Relaxed structures from a DFT study of Zr on Al's site in ScAl7N8 (Cm)

They can include metastable forms and reference structures, such as a clean host or a free molecule. Learned potentials proposed many of the starting structures, and made any amorphous part.

A periodic cell (Al55N64Sc8Zr, atomic moments summing to 0.6 μB), relaxed in r2SCAN:
128
Lattice="-10.0372 -6.3218 -0.0035 10.0372 -6.3218 0.0035 0.0141 -6.3218 10.9645" pbc="T T T"
N -2.938 -9.495 0.005
Al 0.023 -9.482 0.021
N 1.953 -9.47 0.005
N -2.883 -6.349 0.01
N 2.05 -6.327 0.001
Al 5.052 -6.343 0.037
N 7.006 -6.32 0.018
Al 0.036 -3.158 0.023
N 1.986 -3.167 0.012
Sc 5.026 -3.211 0.014
Al -2.446 -11.066 0.942
Al 2.565 -7.891 0.94
Al 7.603 -7.897 0.945
Al 2.547 -4.768 0.947
Al -2.428 -4.707 0.932
N -0.557 -10.991 0.983
Al 2.486 -11.013 0.988
N -0.56 -8.013 1.006
Al -7.49 -7.931 0.969
Al -2.429 -7.947 0.96
N 4.442 -7.822 0.99
N 4.431 -4.865 1.001
N -0.549 -4.639 0.997
N -0.542 -1.649 0.983
N -5.616 -7.931 1.078
N -5.718 -4.681 1.133
Al 5.055 -7.889 2.742
N -3.076 -4.754 2.743
Al -4.98 -11.091 2.753
N -3.067 -11.079 2.751
Al 0.016 -11.049 2.763
N 1.91 -11.048 2.791
Al 5.052 -11.049 2.816
Al -10 -7.918 2.751
N -8.095 -7.915 2.769
Al -4.97 -7.912 2.803
N -3.068 -7.89 2.761
Al 0.051 -7.925 2.756
N 1.956 -7.92 2.761
N 6.971 -7.889 2.751
Al 0.053 -4.721 2.753
N 1.958 -4.728 2.765
N -0.627 -9.482 3.548
N -0.62 -3.161 3.542
Al 2.516 -12.642 3.65
Al -2.503 -9.485 3.643
Al 7.537 -9.48 3.636
N -5.633 -6.324 3.554
Al 2.526 -6.325 3.644
N 4.408 -6.328 3.557
Al -2.436 -12.649 3.657
N -0.521 -12.65 3.668
Al -7.443 -9.486 3.665
N -5.526 -9.502 3.689
Al 2.585 -9.48 3.67
N 4.502 -9.466 3.697
Al -2.429 -6.319 3.655
N -0.511 -6.32 3.66
Sc -5.017 -12.637 5.491
N -2.944 -12.643 5.479
Al 0.051 -12.644 5.509
N 2.003 -12.643 5.504
Sc 5.025 -12.638 5.493
N -7.965 -9.477 5.48
Al -4.964 -9.477 5.518
N -3.013 -9.477 5.498
Sc 0 -9.48 5.48
N 2.067 -9.485 5.484
Al 5.072 -9.487 5.512
N 7.023 -9.485 5.496
N -2.943 -6.316 5.477
Al 0.047 -6.317 5.51
N 2.003 -6.317 5.501
Sc 0.003 -3.161 5.478
Al -2.452 -14.209 6.418
Al 2.568 -14.238 6.428
Al -2.445 -11.076 6.415
Al 7.578 -11.077 6.432
Al -7.466 -11.036 6.423
Al 2.565 -11.045 6.429
N 4.439 -8.013 6.437
Al -2.458 -7.881 6.426
Al 2.56 -7.922 6.415
N -0.572 -14.131 6.464
N -0.563 -11.157 6.462
N 4.449 -10.966 6.48
N -5.585 -10.948 6.464
N -5.586 -7.987 6.468
N -0.578 -7.801 6.466
N -0.58 -4.833 6.466
N -3.068 -14.234 8.232
Al 0.053 -14.206 8.219
N 1.952 -14.204 8.233
N -8.114 -11.057 8.221
Al 0.062 -11.077 8.219
N 1.964 -11.076 8.239
Al -4.956 -11 8.225
N -3.041 -11.044 8.222
Al 5.06 -11.044 8.238
N 6.971 -11.048 8.247
Al 5.062 -7.956 8.169
Al -4.979 -7.903 8.229
N -3.065 -7.912 8.24
Al 0.031 -7.887 8.222
N 1.93 -7.904 8.221
Al 0.025 -4.75 8.224
N -5.612 -12.659 8.912
N -0.582 -12.641 9.006
N -5.658 -9.451 9.008
N 4.407 -9.473 9.037
N -0.602 -6.32 9.041
Al -2.427 -15.8 9.14
N -0.517 -15.796 9.138
Al 2.51 -15.795 9.123
Al -7.493 -12.642 9.052
Al -2.448 -12.638 9.091
Al 2.587 -12.644 9.147
Al 7.545 -12.643 9.134
Al -2.404 -9.48 9.133
N -0.493 -9.484 9.134
Al 2.52 -9.482 9.123
N 4.507 -12.634 9.151
N -7.825 -12.638 10.946
Zr -5.07 -12.549 10.914
Sc -4.946 -9.507 10.924
Sc -0.02 -12.652 10.963
Sc -9.95 -12.643 10.951
N -2.862 -9.455 10.961

A periodic cell (Al27N32Sc4Zr, charge -1, atomic moments summing to 1.1 μB), relaxed in r2SCAN:
64
Lattice="-5.0116 6.3218 5.4805 5.0116 6.3218 -5.4805 -5.0257 6.3218 -5.484" pbc="T T T"
Al -0.013 11.067 -8.195
N -0.696 9.521 -7.446
Al -2.556 9.494 -7.342
Al -2.477 12.648 -7.316
N -0.567 12.647 -7.302
Al -2.557 15.801 -7.342
Sc 0.004 9.395 -5.521
Al -5.01 9.47 -5.458
N -3.078 9.486 -5.487
N 2.092 9.49 -5.487
N -2.97 12.648 -5.494
Al -5.011 15.825 -5.459
N -3.079 15.811 -5.487
Sc -5.041 12.648 -5.423
Al 2.57 7.927 -4.556
Al -2.464 11.069 -4.576
Al -2.463 14.228 -4.576
Al -2.545 7.926 -4.501
N -5.575 7.98 -4.486
N -5.614 10.938 -4.51
N -0.594 11.14 -4.538
N -5.615 14.358 -4.51
N -5.575 17.315 -4.486
N -0.723 7.917 -4.329
N -3.069 11.052 -2.763
Al -0.001 11.061 -2.784
N -3.07 14.245 -2.763
N -3.132 4.734 -2.687
Al 0.001 4.75 -2.673
N 1.906 4.77 -2.743
Al -5.025 7.906 -2.715
N -3.133 7.917 -2.685
Al -0.003 7.902 -2.671
N 1.907 7.882 -2.744
Al -4.998 10.995 -2.744
Al -4.999 14.299 -2.745
N -5.705 12.648 -2.129
N -5.709 9.451 -1.967
N -0.589 12.648 -1.992
N -0.637 6.326 -1.874
Al -7.574 12.647 -1.933
Al -2.458 12.648 -1.891
N -0.538 3.137 -1.797
Al -2.445 3.157 -1.826
Al -2.524 6.325 -1.821
Al -2.448 9.496 -1.825
N -0.54 9.516 -1.798
Zr -5.075 12.652 -0.173
Al -5.001 6.326 0.025
N -3.039 6.325 0.027
N -2.921 9.484 -0.005
Sc -5.008 9.577 -0.041
N -7.916 12.648 -0.04
N -2.829 12.647 -0.015
Sc -0.015 12.648 -0.037
Al -2.467 4.718 0.932
N -5.605 7.833 0.942
Al -2.468 7.932 0.933
Al -2.439 11.047 0.924
Al -7.552 11.048 0.979
N -5.73 11.059 1.15
N -3.125 4.73 2.719
Al -5.013 7.914 2.696
N -3.124 7.922 2.72

A periodic cell (Al55N64Sc8Zr, charge -1, atomic moments summing to 1.1 μB), relaxed in r2SCAN:
128
Lattice="-10.0372 -6.3218 -0.0035 10.0372 -6.3218 0.0035 0.0141 -6.3218 10.9645" pbc="T T T"
N -2.893 -9.509 0.006
Al 0.027 -9.489 0.03
N 1.962 -9.481 0.014
N -2.803 -6.323 0.006
Sc -0.062 -6.322 0.006
N 2.041 -6.322 0.008
Al 5.046 -6.322 0.046
N 7.007 -6.322 0.022
Al 0.027 -3.155 0.03
N 1.962 -3.163 0.014
N -2.893 -3.136 0.006
Al -2.451 -11.066 0.946
Al -2.428 -7.94 0.941
Al 2.564 -7.89 0.942
Al 7.586 -7.901 0.95
Al 2.564 -4.754 0.942
Al -2.428 -4.705 0.941
N -0.557 -10.996 0.993
Al 2.518 -11.039 0.992
N -0.547 -8.019 1.014
Al -7.519 -7.927 0.988
N 4.444 -7.818 0.989
N 4.444 -4.826 0.989
N -0.547 -4.625 1.014
N -0.557 -1.647 0.993
N -5.697 -7.921 1.152
N -5.697 -4.722 1.152
Al -4.987 -11.076 2.742
Al 5.05 -7.89 2.745
N -3.07 -11.077 2.757
Al 0.018 -11.051 2.767
N 1.909 -11.052 2.797
Al 5.051 -11.063 2.817
Al -10.019 -7.915 2.764
N -8.128 -7.913 2.793
Al -4.986 -7.903 2.813
N -3.072 -7.887 2.756
Al 0.059 -7.926 2.759
N 1.963 -7.921 2.769
N 6.968 -7.89 2.76
N -3.072 -4.757 2.755
Al 0.058 -4.718 2.759
N 1.962 -4.723 2.77
Al -2.507 -9.481 3.64
N -0.627 -9.481 3.552
Al 7.531 -9.486 3.644
N -5.639 -6.322 3.59
Al 2.534 -6.322 3.647
N 4.415 -6.322 3.561
N -0.627 -3.163 3.551
Al -2.448 -12.644 3.662
N -0.536 -12.644 3.676
Al 2.513 -12.644 3.66
Al -7.441 -9.48 3.669
N -5.527 -9.499 3.706
Al 2.596 -9.486 3.673
N 4.51 -9.467 3.709
Al -2.425 -6.322 3.653
N -0.503 -6.322 3.666
Sc -5.025 -12.644 5.507
N -2.949 -12.644 5.484
Al 0.047 -12.644 5.511
N 1.993 -12.644 5.513
Sc 5.034 -12.644 5.508
N -7.965 -9.478 5.487
Al -4.966 -9.478 5.522
N -3.014 -9.477 5.498
Sc 0.005 -9.479 5.481
N 2.073 -9.488 5.49
Al 5.071 -9.488 5.526
N 7.023 -9.489 5.502
N -2.934 -6.322 5.479
Al 0.052 -6.322 5.514
N 2.01 -6.322 5.508
Sc 0.004 -3.165 5.481
Al -2.45 -14.212 6.416
Al 2.567 -14.238 6.436
Al -2.45 -11.076 6.416
Al 2.567 -11.05 6.435
Al 7.58 -11.08 6.433
Al -7.462 -11.036 6.428
Al -2.457 -7.886 6.429
Al 2.576 -7.93 6.432
N -0.568 -14.134 6.461
N -0.568 -11.154 6.461
N 4.449 -10.975 6.481
N -5.583 -10.944 6.465
N -5.588 -7.991 6.477
N 4.454 -8.022 6.469
N -0.579 -7.805 6.469
N -0.579 -4.839 6.469
N -3.044 -14.239 8.221
Al 0.055 -14.211 8.219
N 1.951 -14.208 8.238
N -8.124 -11.056 8.219
Al 0.056 -11.078 8.219
N 1.951 -11.081 8.238
Al 5.052 -11.058 8.245
N 6.969 -11.051 8.245
Al -4.965 -10.998 8.232
N -3.044 -11.049 8.221
Al 5.073 -7.969 8.237
Al -4.985 -7.909 8.242
N -3.068 -7.915 8.241
Al 0.022 -7.894 8.226
N 1.913 -7.911 8.223
Al 0.022 -4.751 8.226
N -5.655 -12.644 8.865
N -0.568 -12.644 8.997
N -5.665 -9.45 9.011
N 4.372 -9.517 9.014
N -0.61 -6.322 9.038
Al -2.421 -15.8 9.144
N -0.509 -15.8 9.14
Al 2.508 -15.799 9.128
Al -7.514 -12.644 9.051
Al -2.432 -12.644 9.09
Al 7.538 -12.644 9.139
Al -2.421 -9.488 9.144
N -0.509 -9.488 9.14
Al 2.508 -9.49 9.128
Al 2.58 -12.645 9.154
N 4.502 -12.644 9.156
Zr -5.031 -12.643 10.83
Sc -4.971 -15.741 10.943
N -7.859 -12.644 10.939
Sc -4.971 -9.546 10.943
Sc -9.968 -12.644 10.955

A periodic cell (Al27N32Sc4Zr, charge +1), relaxed in HSE06:
64
Lattice="-5.0116 6.3218 5.4805 5.0116 6.3218 -5.4805 -5.0257 6.3218 -5.484" pbc="T T T"
Al 0.014 11.049 -8.2
N -0.635 9.472 -7.409
Al -2.522 9.477 -7.325
Al -2.452 12.642 -7.302
N -0.538 12.641 -7.294
Zr -0.079 6.314 -5.468
N 2.035 6.32 -5.465
Al -4.995 9.469 -5.463
N -3.05 9.492 -5.472
N 2.053 9.464 -5.475
Sc -0.005 9.553 -5.481
N -2.986 12.642 -5.488
Al -4.994 15.815 -5.462
N -3.049 15.792 -5.472
Al -2.518 7.941 -4.505
Al 2.591 7.928 -4.522
N -5.568 7.971 -4.493
N -5.615 10.952 -4.533
Al -2.483 11.088 -4.545
N -0.603 11.174 -4.489
Al -2.483 14.196 -4.545
N -5.615 14.332 -4.534
N -5.57 17.313 -4.493
N -0.631 7.939 -4.417
Al -4.989 11.009 -2.797
Al -4.989 14.276 -2.798
N -3.093 4.72 -2.704
Al 0.036 4.722 -2.672
N 1.941 4.751 -2.725
Al -4.997 7.912 -2.719
N -3.093 7.92 -2.703
Al 0.036 7.919 -2.672
N 1.941 7.889 -2.725
N -3.083 11.052 -2.727
Al 0.019 11.08 -2.736
N -3.082 14.232 -2.726
N -5.59 12.643 -1.998
N -0.618 6.32 -1.946
N -5.646 9.49 -1.93
Al -7.497 12.641 -1.902
Al -2.473 12.642 -1.867
N -0.598 12.642 -1.915
Al -2.442 3.15 -1.817
N -0.529 3.134 -1.805
Al -2.513 6.32 -1.839
Al -7.533 9.486 -1.844
Al -2.44 9.491 -1.818
N -0.528 9.506 -1.804
Al -4.985 6.321 0.03
N -3.03 6.321 0.016
Sc -0.022 6.319 0
Sc -5.017 9.412 -0.001
N -2.958 9.497 0.003
Sc -9.973 12.641 -0.004
N -7.845 12.644 -0.008
Al -2.467 4.72 0.933
Al -2.467 7.921 0.934
N -5.614 7.79 0.991
Al -7.53 11.023 0.974
Al -2.422 11.033 0.958
N -5.644 11.021 1.065
N -3.089 4.741 2.741
Al -4.992 7.882 2.744
N -3.088 7.899 2.742

A periodic cell (Al27N32Sc4Zr, net moment 1 μB), relaxed in HSE06:
64
Lattice="-5.0116 6.3218 5.4805 5.0116 6.3218 -5.4805 -5.0257 6.3218 -5.484" pbc="T T T"
Al 0.012 11.06 -8.2
N -0.665 9.51 -7.434
Al -2.533 9.485 -7.323
Al -2.458 12.642 -7.307
N -0.545 12.647 -7.293
Al -2.527 15.807 -7.33
Zr -0.069 6.409 -5.531
Sc 0.034 9.441 -5.518
Al -5.01 9.469 -5.466
N -3.076 9.49 -5.474
N 2.109 9.485 -5.483
Sc -5.033 12.647 -5.458
N -2.972 12.639 -5.487
N -3.041 15.798 -5.472
Al -4.987 15.816 -5.445
Al -2.461 11.068 -4.555
Al -2.469 14.199 -4.552
Al -2.551 7.944 -4.488
Al 2.58 7.918 -4.55
N -5.567 7.968 -4.487
N -5.607 10.953 -4.531
N -0.588 11.135 -4.509
N -5.599 14.337 -4.505
N -5.565 17.315 -4.492
N -0.713 7.946 -4.345
Al -4.99 11.002 -2.797
Al 0.012 11.062 -2.757
N -3.091 4.728 -2.706
Al 0.033 4.735 -2.681
N 1.936 4.758 -2.724
Al -5.011 7.914 -2.71
N -3.118 7.92 -2.677
Al 0.017 7.913 -2.661
N 1.931 7.889 -2.735
N -3.079 11.047 -2.732
N -3.059 14.234 -2.744
Al -4.978 14.284 -2.737
N -5.628 12.621 -2.042
N -0.621 6.317 -1.907
N -5.655 9.49 -1.925
Al -7.519 12.636 -1.909
Al -2.465 12.642 -1.868
N -0.588 12.636 -1.936
N -0.522 3.133 -1.811
Al -2.43 3.151 -1.825
Al -2.513 6.322 -1.827
Al -2.443 9.49 -1.808
N -0.531 9.506 -1.782
Al -4.987 6.299 0.032
N -3.027 6.323 0.026
Sc -5.016 9.443 0.01
N -2.953 9.489 0.012
Sc -9.99 12.639 -0.013
N -7.865 12.648 -0.016
N -2.919 12.614 0.009
Al -2.46 4.722 0.934
Al -2.453 7.923 0.944
N -5.603 7.789 0.977
Al -7.501 11.039 0.972
Al -2.423 11.032 0.957
N -5.628 11.04 1.074
N -3.099 4.733 2.734
Al -4.993 7.883 2.733
N -3.096 7.902 2.74

A periodic cell (Al27N32Sc4Zr, charge -1, net moment 2 μB), relaxed in HSE06:
64
Lattice="-5.0116 6.3218 5.4805 5.0116 6.3218 -5.4805 -5.0257 6.3218 -5.484" pbc="T T T"
Al 0.002 11.057 -8.184
N -0.671 9.508 -7.424
Al -2.537 9.485 -7.328
Al -2.462 12.642 -7.311
N -0.553 12.642 -7.291
Al -2.537 15.799 -7.328
Sc 0.02 9.395 -5.5
N -3.061 9.483 -5.475
N 2.101 9.484 -5.473
N -2.957 12.642 -5.486
N -3.061 15.801 -5.475
Al -4.996 9.468 -5.447
Sc -5.02 12.642 -5.424
Al -4.995 15.816 -5.447
Al -2.445 11.064 -4.565
Al -2.445 14.219 -4.565
Al -2.532 7.915 -4.491
Al 2.588 7.922 -4.546
N -5.557 7.977 -4.476
N -5.595 10.945 -4.505
N -0.573 11.131 -4.53
N -5.595 14.34 -4.505
N -5.557 17.307 -4.476
N -0.705 7.91 -4.331
N -3.053 11.045 -2.752
Al 0.017 11.057 -2.773
N -3.054 14.239 -2.752
N -3.115 4.729 -2.673
Al 0.011 4.743 -2.665
N 1.925 4.76 -2.734
Al -5.01 7.905 -2.704
N -3.115 7.912 -2.673
Al 0.011 7.897 -2.665
N 1.925 7.881 -2.734
Al -4.981 10.992 -2.74
Al -4.981 14.292 -2.741
N -5.67 12.643 -2.09
N -0.569 12.642 -1.977
N -0.621 6.32 -1.862
N -5.683 9.454 -1.944
Al -7.548 12.642 -1.909
Al -2.44 12.642 -1.884
N -0.523 3.13 -1.788
Al -2.432 3.151 -1.813
Al -2.51 6.32 -1.811
Al -2.432 9.489 -1.813
N -0.523 9.51 -1.788
Zr -5.051 12.642 -0.141
Al -4.986 6.32 0.034
N -3.025 6.32 0.038
N -2.911 9.478 0.007
Sc -4.992 9.567 -0.02
N -7.922 12.642 -0.025
N -2.814 12.642 -0.009
Sc -0.015 12.642 -0.019
Al -2.451 4.716 0.942
Al -2.451 7.924 0.942
Al -2.424 11.04 0.935
N -5.584 7.832 0.951
Al -7.544 11.048 0.989
N -5.716 11.052 1.15
N -3.103 4.727 2.732
Al -4.994 7.905 2.707
N -3.103 7.913 2.732

A periodic cell (Al27N32Sc4Zr, charge -2, net moment 3 μB), relaxed in HSE06:
64
Lattice="-5.0116 6.3218 5.4805 5.0116 6.3218 -5.4805 -5.0257 6.3218 -5.484" pbc="T T T"
Al -0.001 11.058 -8.191
N -0.682 9.52 -7.443
Al -2.539 9.483 -7.343
Al -2.469 12.642 -7.324
N -0.563 12.642 -7.303
Al -2.539 15.801 -7.343
Sc 0.007 9.339 -5.519
Al -4.996 9.465 -5.455
N -3.067 9.481 -5.494
N 2.099 9.495 -5.491
N -2.951 12.642 -5.496
Al -4.996 15.819 -5.455
N -3.067 15.803 -5.494
Sc -5.014 12.642 -5.399
Al 2.586 7.933 -4.571
Al -2.44 11.052 -4.583
N -0.571 11.118 -4.556
Al -2.44 14.232 -4.583
Al -2.552 7.894 -4.512
N -5.558 7.99 -4.476
N -5.597 10.934 -4.516
N -5.597 14.35 -4.516
N -5.558 17.294 -4.476
N -0.747 7.911 -4.292
N -3.056 11.04 -2.775
Al 0.026 11.053 -2.801
N -3.056 14.244 -2.775
N -3.126 4.734 -2.675
Al -0.001 4.743 -2.658
N 1.915 4.762 -2.75
Al -5.013 7.904 -2.711
N -3.126 7.906 -2.675
Al -0.001 7.897 -2.658
N 1.915 7.878 -2.75
Al -5 11.004 -2.726
Al -5 14.28 -2.727
N -5.663 12.642 -2.15
N -5.693 9.443 -1.962
N -0.561 12.642 -2.036
Al -7.518 12.642 -1.894
Al -2.424 12.642 -1.935
N -0.526 3.12 -1.793
Al -2.437 3.153 -1.829
Al -2.511 6.32 -1.814
N -0.618 6.32 -1.836
Al -2.437 9.487 -1.829
N -0.526 9.52 -1.793
Zr -4.937 12.642 -0.093
N -2.677 12.642 -0.053
Al -4.993 6.32 0.022
N -3.032 6.32 0.033
N -2.912 9.467 -0.01
Sc -5.005 9.623 -0.038
N -7.997 12.642 -0.035
Sc -0.109 12.642 -0.047
Al -2.451 4.717 0.932
N -5.583 7.844 0.925
Al -2.451 7.923 0.932
Al -2.425 11.029 0.91
Al -7.564 11.069 0.969
N -5.758 11.051 1.188
N -3.099 4.727 2.721
Al -4.986 7.909 2.68
N -3.099 7.913 2.721

A periodic cell (Al27N32Sc4Zr, charge -3), relaxed in HSE06:
64
Lattice="-5.0116 6.3218 5.4805 5.0116 6.3218 -5.4805 -5.0257 6.3218 -5.484" pbc="T T T"
Al 0.017 11.084 -8.208
N -0.666 9.567 -7.469
Al -2.512 9.47 -7.324
Al -2.456 12.644 -7.287
N -0.55 12.628 -7.284
Sc -0.027 9.308 -5.53
N -3.051 9.473 -5.472
N 2.075 9.464 -5.476
N -2.962 12.642 -5.464
N -3.047 15.812 -5.474
Al -4.98 15.857 -5.451
Al -4.987 9.432 -5.429
Sc -5.033 12.638 -5.293
Al 2.562 7.895 -4.551
Al -2.436 11.053 -4.562
N -0.57 11.123 -4.553
Al -2.428 14.231 -4.567
N -5.568 7.929 -4.496
Al -2.487 7.901 -4.497
N -5.603 10.879 -4.495
N -5.61 14.411 -4.533
N -5.57 17.339 -4.49
N -0.698 7.923 -4.222
N -3.05 11.029 -2.769
Al 0.005 11.055 -2.793
N -3.047 14.262 -2.769
N -3.104 4.744 -2.682
N 1.943 4.763 -2.7
Al -4.996 7.851 -2.731
N -3.108 7.89 -2.67
N 1.928 7.874 -2.71
Al -5.014 10.975 -2.665
Al -4.99 14.339 -2.749
Al 0.039 4.748 -2.585
Al 0.024 7.889 -2.6
N -5.654 12.684 -2.325
N -5.688 9.353 -2.012
N -0.595 12.644 -2.012
Al -7.477 12.638 -1.934
Al -2.479 12.64 -1.883
N -0.521 3.111 -1.754
Al -2.431 3.158 -1.811
Al -2.476 6.316 -1.799
N -0.587 6.321 -1.75
Al -7.52 9.49 -1.849
Al -2.445 9.489 -1.811
N -0.528 9.532 -1.769
Zr -5.189 12.651 -0.209
Sc -5.062 9.668 -0.077
Al -4.976 6.321 0.032
N -3.013 6.317 0.048
N -2.949 9.5 0.005
N -7.905 12.644 -0.036
N -2.831 12.637 -0.02
Al -2.454 4.688 0.945
N -5.579 7.84 0.929
Al -2.466 7.952 0.94
Al -2.451 11.061 0.935
Al -7.468 11.064 0.969
N -5.677 11.045 1.277
N -3.121 4.72 2.725
Al -5.004 7.914 2.69
N -3.116 7.918 2.732
Sc -5.003 6.315 5.414

A periodic cell (Al27N32Sc4Zr, charge -1), relaxed in HSE06:
64
Lattice="-5.0116 6.3218 5.4805 5.0116 6.3218 -5.4805 -5.0257 6.3218 -5.484" pbc="T T T"
Al 0.002 11.059 -8.187
N -0.677 9.515 -7.433
Al -2.541 9.488 -7.335
Al -2.468 12.642 -7.319
N -0.564 12.642 -7.303
Al -2.54 15.796 -7.335
Sc -0.019 9.335 -5.498
Al -4.989 9.468 -5.465
N -3.056 9.476 -5.48
N 2.074 9.485 -5.481
N -2.955 12.642 -5.49
Al -4.989 15.816 -5.465
N -3.057 15.808 -5.48
Sc -5.018 12.642 -5.42
Al -2.447 11.057 -4.575
Al -2.447 14.227 -4.575
Al -2.535 7.874 -4.506
N -5.561 7.992 -4.481
Al 2.603 7.954 -4.537
N -5.611 10.938 -4.524
N -0.575 11.114 -4.546
N -5.611 14.346 -4.524
N -5.561 17.292 -4.481
N -0.718 7.838 -4.34
Al -5.007 10.978 -2.768
N -3.071 11.047 -2.753
Al 0.034 11.05 -2.792
N -3.071 14.237 -2.752
Al -5.008 14.306 -2.767
N -3.122 4.733 -2.68
Al -0.01 4.763 -2.682
N 1.914 4.762 -2.744
Al -5.009 7.903 -2.706
N -3.122 7.908 -2.681
Al -0.01 7.877 -2.682
N 1.914 7.879 -2.744
N -5.643 12.641 -2.088
N -5.688 9.448 -1.952
Al -2.396 12.642 -1.954
N -0.55 12.642 -2.017
Al -7.54 12.642 -1.883
N -0.53 3.132 -1.806
Al -2.445 3.161 -1.82
Al -2.516 6.32 -1.814
N -0.627 6.32 -1.841
Al -2.444 9.479 -1.82
N -0.53 9.509 -1.806
Zr -4.828 12.641 -0.219
Al -4.999 6.32 0.024
N -3.042 6.32 0.032
N -2.938 9.478 -0.001
Sc -5.03 9.627 -0.017
N -8.013 12.642 -0.036
N -2.736 12.642 -0.042
Sc -0.076 12.642 -0.032
Al -2.47 4.719 0.927
N -5.586 7.848 0.935
Al -2.469 7.921 0.927
Al -2.409 11.009 0.944
Al -7.547 11.088 0.975
N -5.73 11.123 1.141
N -3.089 4.729 2.728
Al -4.978 7.912 2.688
N -3.089 7.911 2.728

A periodic cell (Al27N32Sc4Zr, charge -2, net moment 1 μB), relaxed in HSE06:
64
Lattice="-5.0116 6.3218 5.4805 5.0116 6.3218 -5.4805 -5.0257 6.3218 -5.484" pbc="T T T"
Al -0.01 11.055 -8.187
N -0.678 9.509 -7.435
Al -2.539 9.486 -7.346
Al -2.469 12.64 -7.33
N -0.567 12.639 -7.303
Al -2.538 15.796 -7.337
Sc -0.002 9.319 -5.508
Al -4.989 9.469 -5.454
N -3.059 9.48 -5.493
N 2.097 9.503 -5.489
N -2.945 12.642 -5.498
Al -5.005 15.818 -5.451
N -3.077 15.802 -5.491
Sc -5.005 12.635 -5.407
Al 2.597 7.949 -4.569
Al -2.431 11.052 -4.588
N -0.562 11.11 -4.557
Al -2.433 14.236 -4.588
Al -2.55 7.881 -4.508
N -5.551 8.001 -4.468
N -5.594 10.939 -4.503
N -5.598 14.335 -4.513
N -5.574 17.288 -4.471
N -0.744 7.888 -4.285
N 1.908 4.763 -2.756
N 1.915 7.877 -2.752
N -3.046 11.041 -2.779
Al 0.034 11.051 -2.801
N -3.06 14.246 -2.776
N -3.138 4.733 -2.669
Al -0.014 4.75 -2.68
Al -5.011 7.903 -2.701
N -3.126 7.904 -2.674
Al -0.003 7.888 -2.656
Al -4.986 10.985 -2.727
Al -4.998 14.288 -2.746
N -5.648 12.638 -2.097
N -0.55 12.641 -2.044
N -5.692 9.439 -1.948
Al -7.535 12.645 -1.882
Al -2.408 12.646 -1.948
N -0.526 3.124 -1.794
Al -2.439 3.158 -1.826
Al -2.514 6.318 -1.813
N -0.622 6.315 -1.832
Al -2.433 9.482 -1.831
N -0.52 9.519 -1.793
Zr -4.912 12.642 -0.145
N -2.657 12.667 -0.067
Al -4.996 6.321 0.023
N -3.037 6.318 0.034
N -2.899 9.455 -0.015
Sc -4.99 9.653 -0.028
N -8.025 12.644 -0.037
Sc -0.139 12.645 -0.042
Al -2.453 4.721 0.932
N -5.578 7.851 0.925
Al -2.455 7.917 0.927
Al -2.45 11.037 0.892
Al -7.588 11.078 0.973
N -5.791 11.075 1.176
N -3.089 4.728 2.725
Al -4.981 7.912 2.679
N -3.093 7.912 2.72

A periodic cell (Al27N32Sc4Zr, charge +1), relaxed in DD-RSH-CAM:
64
Lattice="-5.0116 6.3218 5.4805 5.0116 6.3218 -5.4805 -5.0257 6.3218 -5.484" pbc="T T T"
Al 0.014 11.048 -8.202
N -0.636 9.472 -7.41
Al -2.522 9.477 -7.326
Al -2.451 12.642 -7.302
N -0.538 12.641 -7.294
Zr -0.077 6.314 -5.468
N 2.033 6.32 -5.464
Al -4.996 9.471 -5.461
N -3.05 9.492 -5.471
N 2.054 9.465 -5.475
Sc -0.005 9.555 -5.481
N -2.984 12.642 -5.488
Al -4.995 15.814 -5.46
N -3.049 15.792 -5.471
Al -2.515 7.942 -4.504
Al 2.592 7.929 -4.521
N -5.569 7.973 -4.492
N -5.615 10.952 -4.532
Al -2.481 11.089 -4.544
N -0.603 11.175 -4.488
Al -2.481 14.195 -4.544
N -5.615 14.332 -4.533
N -5.571 17.311 -4.493
N -0.63 7.935 -4.42
Al -4.991 11.009 -2.798
Al -4.99 14.276 -2.799
N -3.094 4.72 -2.705
Al 0.034 4.721 -2.674
N 1.939 4.751 -2.725
Al -4.998 7.913 -2.721
N -3.094 7.92 -2.704
Al 0.034 7.919 -2.675
N 1.939 7.89 -2.725
N -3.085 11.052 -2.727
Al 0.019 11.082 -2.737
N -3.084 14.232 -2.726
N -5.589 12.643 -1.993
N -0.619 6.32 -1.948
N -5.647 9.49 -1.931
Al -7.495 12.641 -1.903
Al -2.472 12.642 -1.868
N -0.598 12.642 -1.916
Al -2.44 3.15 -1.817
N -0.53 3.134 -1.804
Al -2.513 6.32 -1.84
Al -7.533 9.487 -1.845
Al -2.438 9.491 -1.818
N -0.528 9.506 -1.804
Al -4.987 6.322 0.033
N -3.03 6.321 0.016
Sc -0.021 6.319 -0.001
Sc -5.016 9.41 0
N -2.957 9.496 0.003
Sc -9.976 12.641 -0.003
N -7.846 12.644 -0.007
Al -2.465 4.719 0.934
Al -2.465 7.922 0.935
N -5.615 7.789 0.993
Al -7.527 11.022 0.975
Al -2.421 11.032 0.959
N -5.644 11.023 1.062
N -3.09 4.741 2.741
Al -4.992 7.881 2.743
N -3.089 7.899 2.743
